Relaxed surfaces of RbTiCrO4 (P21/m)

Miller indices refer to the conventional cell with roughly a = 5.2 Å, b = 6.0 Å, c = 7.0 Å, beta = 104.3°. A slab's termination, or an adsorbate's site, needn't be the most stable one. Unless it was free, the lattice is the bulk crystal's, which may come from another functional.

A (001) slab (4 Cr, 16 O, 4 Rb and 4 Ti atoms), relaxed in r2SCAN:
28
Lattice="5.0984 0 0 0 5.9256 0 0 0 29.1909" pbc="T T F"
Rb 1.021 4.444 8.234
O 4.358 1.481 10.227
O 4.379 4.444 10.247
O 1.846 2.986 10.273
O 1.846 5.902 10.273
Ti 3.532 0.012 11.236
Cr 0.972 1.481 11.242
Ti 3.532 2.951 11.236
Cr 0.986 4.444 11.357
O 0.097 0.017 12.294
O 2.708 1.481 12.251
O 0.097 2.946 12.294
O 2.727 4.444 12.292
Rb 1.217 1.481 14.591
Rb 4.257 4.444 14.601
O 2.746 1.481 16.899
O 0.278 2.98 16.897
O 2.766 4.444 16.94
O 0.278 5.908 16.897
Cr 4.487 1.481 17.834
Ti 1.941 2.974 17.954
Cr 4.501 4.444 17.95
Ti 1.941 5.914 17.954
O 3.627 0.024 18.918
O 1.094 1.481 18.943
O 3.627 2.939 18.918
O 1.115 4.444 18.964
Rb 4.452 1.481 20.957

A (12-1) slab (10 Cr, 40 O, 10 Rb and 10 Ti atoms), relaxed in r2SCAN:
70
Lattice="7.5281 0 0 -2.7549 10.7845 0 0 0 27.2954" pbc="T T F"
Rb 4.246 0.134 7.702
O 0.803 2.9 8.084
O 1.831 5.643 8.18
O 3.055 8.384 8.192
O 6.877 0.28 8.305
Cr 1.002 1.156 8.839
Ti 2.096 3.974 8.83
Cr 3.417 6.543 8.83
Ti 4.434 9.361 8.905
O 3.911 4.67 9.243
O -1.209 10.04 9.174
O 2.815 1.967 9.305
O 5.165 7.404 9.302
Rb 0.4 7.702 9.288
Rb 6.355 3.705 9.946
O 0.658 1.308 10.689
O 1.732 4.013 10.667
O 3.014 6.737 10.673
O 4.184 9.404 10.735
Ti 2.431 2.116 11.142
Cr 3.473 4.874 11.19
Ti 4.828 7.487 11.169
Cr -1.554 10.235 11.169
O 2.906 0.316 11.724
O 4.027 3.021 11.709
O 5.233 5.698 11.72
O -1.085 8.372 11.709
Rb 5.708 0.73 11.967
Rb 1.5 7.507 12.946
O 1.896 2.31 13.08
O 3.074 5.074 13.128
O 4.268 7.711 13.087
O -2.046 10.455 13.086
Ti 2.382 0.511 13.649
Cr 3.587 3.208 13.649
Ti 4.769 5.903 13.649
Cr -1.578 8.599 13.65
O 4.055 1.352 14.213
O 5.269 4.096 14.212
O -1.065 6.733 14.171
O 0.113 9.497 14.219
Rb 0.51 4.3 14.353
Rb 6.584 0.293 15.331
O 1.858 0.706 15.576
O 3.094 3.435 15.59
O 4.304 6.109 15.579
O -2.018 8.786 15.59
Cr 3.564 1.572 16.131
Ti 4.709 4.32 16.13
Cr -1.464 6.933 16.109
Ti -0.422 9.691 16.156
O 5.353 2.403 16.565
O -1.005 5.07 16.627
O 0.277 7.793 16.632
O 1.351 10.499 16.61
Rb 3.182 8.101 17.351
Rb 1.608 4.105 18.011
O 4.371 4.403 17.997
O -0.806 9.84 17.995
O 3.218 1.767 18.125
O 5.626 7.137 18.056
Ti 5.102 2.447 18.395
Cr 6.12 5.264 18.469
Ti -0.087 7.834 18.469
Cr 1.007 10.651 18.46
O 5.415 0.743 18.995
O 6.481 3.423 19.107
O 0.177 6.164 19.12
O 1.207 8.907 19.214
Rb 0.517 0.888 19.596

A (201) slab (10 Cr, 40 O, 10 Rb and 10 Ti atoms), relaxed in r2SCAN:
70
Lattice="5.9256 0 0 0 15.6536 0 0 0 25.028" pbc="T T F"
Rb 4.444 2.314 7.806
Rb 1.481 10.708 7.773
O 1.481 7.675 7.901
O 4.444 7.677 7.957
O 2.964 15.633 8.027
O 5.924 15.633 8.027
O 1.481 5.204 8.334
O 4.444 5.202 8.335
Ti 0.005 6.569 8.347
Ti 2.958 6.569 8.347
Cr 1.481 14.465 8.318
Cr 4.444 14.478 8.34
O 0.011 13.054 8.414
O 2.952 13.054 8.414
Rb 1.481 1.411 10.023
O 0.007 6.487 10.173
O 2.956 6.487 10.173
O 1.481 14.268 10.237
O 4.444 14.267 10.234
Cr 1.481 5.079 10.318
Cr 4.444 5.099 10.342
Ti 0.002 12.93 10.302
Ti 2.961 12.93 10.302
O 2.971 3.815 10.547
O 5.918 3.815 10.547
O 1.481 11.623 10.467
O 4.444 11.669 10.528
Rb 4.444 9.008 10.647
O 1.481 5.074 12.316
O 4.444 5.092 12.332
O 0.016 12.944 12.302
O 2.947 12.944 12.302
Rb 1.481 7.887 12.373
Ti 0 3.797 12.513
Ti 2.963 3.797 12.513
Cr 1.481 11.586 12.477
Cr 4.444 11.661 12.548
O 1.481 2.502 12.695
O 4.444 2.52 12.711
O 2.979 10.304 12.723
O 5.91 10.304 12.723
Rb 4.444 15.361 12.652
Rb 1.481 14.241 14.377
O 0.008 3.779 14.481
O 2.955 3.779 14.481
O 1.481 11.579 14.498
O 4.444 11.625 14.559
Cr 1.481 2.495 14.685
Cr 4.444 2.515 14.709
Ti 2.965 10.318 14.724
Ti 5.924 10.318 14.724
O 1.481 8.981 14.792
O 4.444 8.979 14.789
O 2.97 1.106 14.853
O 5.919 1.106 14.853
Rb 4.444 6.183 15.001
O 2.974 10.194 16.611
O 5.915 10.194 16.611
Ti 2.968 1.023 16.678
Ti 5.92 1.023 16.678
O 1.481 2.39 16.693
O 4.444 2.388 16.694
Cr 1.481 8.769 16.686
Cr 4.444 8.783 16.708
O 0.001 7.615 16.999
O 2.962 7.615 16.999
O 1.481 15.568 17.067
O 4.444 15.57 17.123
Rb 1.481 5.278 17.216
Rb 4.444 12.541 17.252

A (122) slab (12 Cr, 48 O, 12 Rb and 12 Ti atoms), relaxed in r2SCAN:
84
Lattice="9.0469 0 0 2.1066 11.6039 0 0 0 28.5536" pbc="T T F"
Rb 1.651 0.056 7.21
O 5.359 9.668 8.201
O 3.976 0.906 8.288
O 4.518 3.807 8.261
O 5.295 6.713 8.4
Ti 4.026 2.44 9.32
Rb 10.077 7.201 9.275
Ti 5.103 8.252 9.32
Cr 4.729 5.239 9.515
Cr 5.758 11.052 9.499
O 2.33 2.656 10.058
O 2.97 5.581 10.139
O 3.408 8.409 10.08
O 4.001 11.37 10.106
O 5.841 9.465 10.721
O 4.197 0.874 10.817
O 4.735 3.671 10.769
Rb 7.783 3.288 10.923
O 5.267 6.611 10.933
Cr 2.856 4.057 11.391
Cr 3.921 9.864 11.397
Ti 2.442 1.14 11.468
Ti 3.568 6.896 11.549
Rb 8.307 10.799 11.86
O 0.497 1.476 12.026
O 1 4.401 12.028
O 1.512 7.268 11.99
O 2.072 10.22 12.023
O 2.81 2.549 12.72
O 3.856 8.365 12.73
O 4.4 11.287 12.714
O 3.298 5.469 12.762
Rb 6.719 7.845 12.936
Ti 1.34 5.854 13.24
Ti 0.352 0.038 13.281
Cr 1.955 8.701 13.305
Cr 0.949 2.898 13.365
Rb 5.329 3.795 13.615
O 7.6 0.301 13.893
O 8.107 3.254 13.905
O 8.622 6.11 13.918
O 9.164 9.057 13.948
O 1.899 7.184 14.61
O 2.441 10.131 14.64
O 0.85 1.383 14.653
O 1.357 4.336 14.665
Rb 3.628 0.842 14.941
Cr 8.008 1.739 15.192
Ti 8.604 4.599 15.276
Cr 9.108 7.54 15.253
Ti 9.723 10.388 15.317
Rb 4.344 8.396 15.621
O 6.146 2.088 15.837
O 6.663 4.954 15.843
O 7.207 7.876 15.827
O 7.765 10.773 15.795
O 7.956 0.236 16.53
O 8.459 3.161 16.532
O 8.991 6.021 16.535
O 9.55 8.973 16.567
Rb 2.757 5.442 16.698
Ti 7.494 9.345 17.008
Ti 6.515 3.497 17.089
Cr 6.101 0.58 17.166
Cr 7.142 6.377 17.16
Rb 1.175 1.349 17.632
O 5.796 9.63 17.625
O 4.759 3.763 17.74
O 4.221 0.966 17.788
O 5.222 6.777 17.836
O 8.093 10.66 18.418
O 6.625 1.981 18.5
O 7.062 4.871 18.452
O 7.655 7.833 18.477
Cr 6.333 11.002 19.043
Cr 5.304 5.189 19.057
Ti 4.93 2.196 19.236
Ti 5.959 7.99 19.237
Rb 10.032 9.042 19.282
O 5.767 9.528 20.158
O 4.436 0.831 20.296
O 4.979 3.732 20.268
O 5.703 6.573 20.355
Rb 7.304 4.581 21.345

A (120) slab (10 Cr, 40 O, 10 Rb and 10 Ti atoms), relaxed in r2SCAN with the first 24 atoms held:
70
Lattice="6.8362 0 0 -2.3485 11.5574 0 0 0 28.0422" pbc="T T F"
Rb 1.418 6.47 11.979
O -0.571 4.344 12.424
O -1.745 10.113 12.44
O 0.019 1.498 12.461
O -1.185 7.266 12.454
O 4.498 2.475 13.044
O 3.295 8.242 13.037
O 3.884 5.397 13.075
O 2.71 11.185 13.058
Rb 1.896 3.27 13.519
Ti 5.662 1.222 14.021
Cr 5.103 4.122 14.027
Ti 4.488 7 14.021
Cr 3.872 9.879 14.015
Rb 0.244 10.73 14.523
O -0.571 2.815 14.984
O -1.156 5.758 15.005
O -1.745 8.604 14.968
O 4.477 11.525 14.998
O 4.469 0.945 15.581
O 3.884 3.887 15.602
O 3.324 6.735 15.588
O 2.71 9.656 15.618
Rb 0.721 7.53 16.063
O 4.997 2.692 8.039
O 4.36 5.546 8.034
Rb 1.826 6.696 7.994
O 3.933 8.45 8.01
O 3.013 11.26 8.112
Ti 4.012 10.023 8.943
Cr 5.927 1.31 8.998
Ti 5.238 4.249 8.961
Cr 4.903 7.124 9.026
Rb 2.49 2.128 9.215
O 0.467 0.044 9.76
O -0.642 5.815 9.814
O -0.128 2.975 9.887
O -1.249 8.766 9.938
O 4.967 1.119 10.608
O 4.322 3.976 10.562
O 3.821 6.899 10.557
O 3.182 9.744 10.59
Rb 0.612 10.608 10.856
Ti 5.729 2.757 11.487
Cr 5.025 5.619 11.469
Ti 4.559 8.535 11.49
Cr 3.886 11.411 11.482
Cr 5.089 2.59 16.56
Ti 4.416 5.466 16.553
Cr 3.951 8.382 16.573
Ti 3.247 11.243 16.555
Rb 1.527 3.392 17.187
O 6.357 1.324 17.434
O 5.793 4.256 17.452
O 5.155 7.102 17.485
O 4.653 10.024 17.48
O 3.389 5.235 18.105
O 2.781 8.186 18.228
O 2.267 11.025 18.155
O 4.021 2.399 18.283
Rb 1.998 0.316 18.827
Cr 5.398 1.133 19.045
Cr 4.073 6.876 19.016
Ti 4.964 3.978 19.1
Ti 3.738 9.751 19.081
O 5.963 2.741 19.93
O 5.043 5.55 20.032
Rb 0.314 7.305 20.047
O 4.616 8.454 20.008
O 3.98 11.309 20.003

A (11-1) slab (12 Cr, 48 O, 12 Rb and 12 Ti atoms), relaxed in r2SCAN:
84
Lattice="7.8171 0 0 3.2203 14.3373 0 0 0 26.7759" pbc="T T F"
O 5.155 12.154 7.838
O 8.266 13.876 7.917
Ti 6.814 12.83 8.265
O 2.06 4.55 8.884
O 7.843 11.468 8.858
O 5.364 6.345 9.02
Cr 9.431 12.696 8.996
O 3.23 13.741 9.099
Cr 3.695 5.241 9.168
Rb 7.339 8.763 9.234
Rb 1.744 1.81 9.276
Ti 4.34 12.36 9.543
O 2.77 11.234 9.626
Rb 5.942 1.471 9.867
O 4.844 3.949 9.864
O 6.134 13.372 9.886
Rb 3.768 8.608 9.955
Ti 6.477 5.364 10.11
O 8.016 6.303 10.21
O 5.523 10.844 10.514
O 7.545 3.748 10.584
Cr 1.399 4.829 10.703
Cr 7.191 11.852 10.765
O 8.892 12.936 10.795
O 3.166 5.783 10.884
O 2.53 3.279 11.548
O 8.342 10.434 11.486
Ti 10.094 11.54 11.601
O 3.86 12.551 11.59
Ti 4.182 4.178 11.692
O 5.826 5.405 11.856
O 3.274 10.076 12.321
O 5.319 2.863 12.449
Cr 4.998 11.113 12.377
Cr 7.008 3.917 12.525
O 6.655 12.183 12.588
O 8.681 4.982 12.677
Rb 5.052 0.06 13.227
Rb 2.698 7.203 13.212
O 6.127 9.703 13.236
Ti 7.804 10.689 13.313
O 8.105 2.472 13.359
O 9.45 11.844 13.412
Ti 1.934 3.627 13.459
O 3.611 4.614 13.535
Rb 4.685 14.256 13.545
Rb 7.04 7.113 13.559
O 8.874 9.334 14.094
O 3.083 2.134 14.184
Cr 2.73 10.4 14.246
O 4.419 11.454 14.323
Cr 4.74 3.204 14.394
O 6.464 4.24 14.45
O 3.913 8.91 14.915
Ti 5.556 10.138 15.079
O 5.878 1.766 15.181
Ti 7.46 2.776 15.171
O 7.208 11.037 15.223
O 1.396 3.883 15.285
O 6.572 8.533 15.887
O 0.846 1.381 15.976
Cr 2.547 2.464 16.007
Cr 8.339 9.486 16.068
O 10.011 10.567 16.187
O 4.215 3.472 16.258
O 9.539 8.012 16.56
Ti 3.261 8.951 16.66
Rb 5.971 5.709 16.817
O 3.604 0.944 16.885
O 4.894 10.366 16.907
Rb 3.795 12.844 16.906
O 6.968 3.082 17.145
Ti 5.398 1.956 17.229
Rb 2.4 5.553 17.54
Rb 7.995 12.506 17.496
Cr 6.043 9.075 17.603
O 6.508 0.575 17.672
Cr 8.124 1.62 17.775
O 4.374 7.971 17.751
O 1.895 2.848 17.914
O 7.678 9.764 17.887
Ti 2.924 1.486 18.506
O 1.472 0.44 18.854
O 4.583 2.162 18.933

A (20-1) slab (10 Cr, 40 O, 10 Rb and 10 Ti atoms), relaxed in r2SCAN:
70
Lattice="5.9256 0 0 0 13.4468 0 0 0 28.0176" pbc="T T F"
O 0.021 1.319 8.013
O 2.942 1.319 8.013
Rb 1.481 3.593 8.047
O 1.481 7.977 8.003
O 4.444 8.059 8.039
Rb 4.444 10.86 8.744
Cr 1.481 0.602 8.978
Cr 4.444 0.743 8.953
Ti 0.003 7.444 9.019
Ti 2.96 7.444 9.019
O 1.481 6.32 9.864
O 4.444 6.356 9.863
O 2.976 13.018 9.939
O 5.912 13.018 9.939
O 0.008 8.508 10.504
O 2.955 8.508 10.504
O 1.481 1.695 10.554
O 4.444 1.71 10.584
Rb 1.481 10.903 11.218
Ti 0 0.726 11.472
Ti 2.963 0.726 11.472
Cr 1.481 7.473 11.488
Cr 4.444 7.541 11.49
Rb 4.444 4.14 11.626
O 1.481 13.289 12.44
O 4.444 13.309 12.44
O 2.974 6.631 12.451
O 5.914 6.631 12.451
O 0.008 1.992 12.998
O 2.955 1.992 12.998
O 1.481 8.715 13.061
O 4.444 8.741 13.072
Rb 1.481 4.341 13.673
Cr 1.481 1.074 14.006
Cr 4.444 1.14 14.001
Ti 0 7.83 14.008
Ti 2.963 7.83 14.008
Rb 4.444 11.32 14.334
O 1.481 6.92 14.944
O 2.97 0.222 15.009
O 5.918 0.222 15.009
O 4.444 6.947 14.955
O 1.481 2.353 15.566
O 4.444 2.372 15.567
O 0.011 9.031 15.564
O 2.952 9.031 15.564
Rb 1.481 11.522 16.383
Ti 0 1.489 16.535
Ti 2.962 1.489 16.535
Cr 1.481 8.121 16.526
Cr 4.444 8.188 16.528
Rb 4.444 4.759 16.79
O 1.481 0.505 17.423
O 4.444 0.52 17.453
O 2.97 7.153 17.511
O 5.918 7.153 17.511
O 0.013 2.645 18.066
O 2.949 2.645 18.066
O 1.481 9.305 18.153
O 4.444 9.341 18.154
Cr 4.444 1.615 19.028
Ti 2.966 8.216 18.997
Ti 5.923 8.216 18.997
Cr 1.481 1.474 19.053
Rb 1.481 4.804 19.26
Rb 4.444 12.07 19.949
O 2.984 0.899 19.993
O 5.904 0.899 19.993
O 1.481 7.602 19.977
O 4.444 7.678 20.01
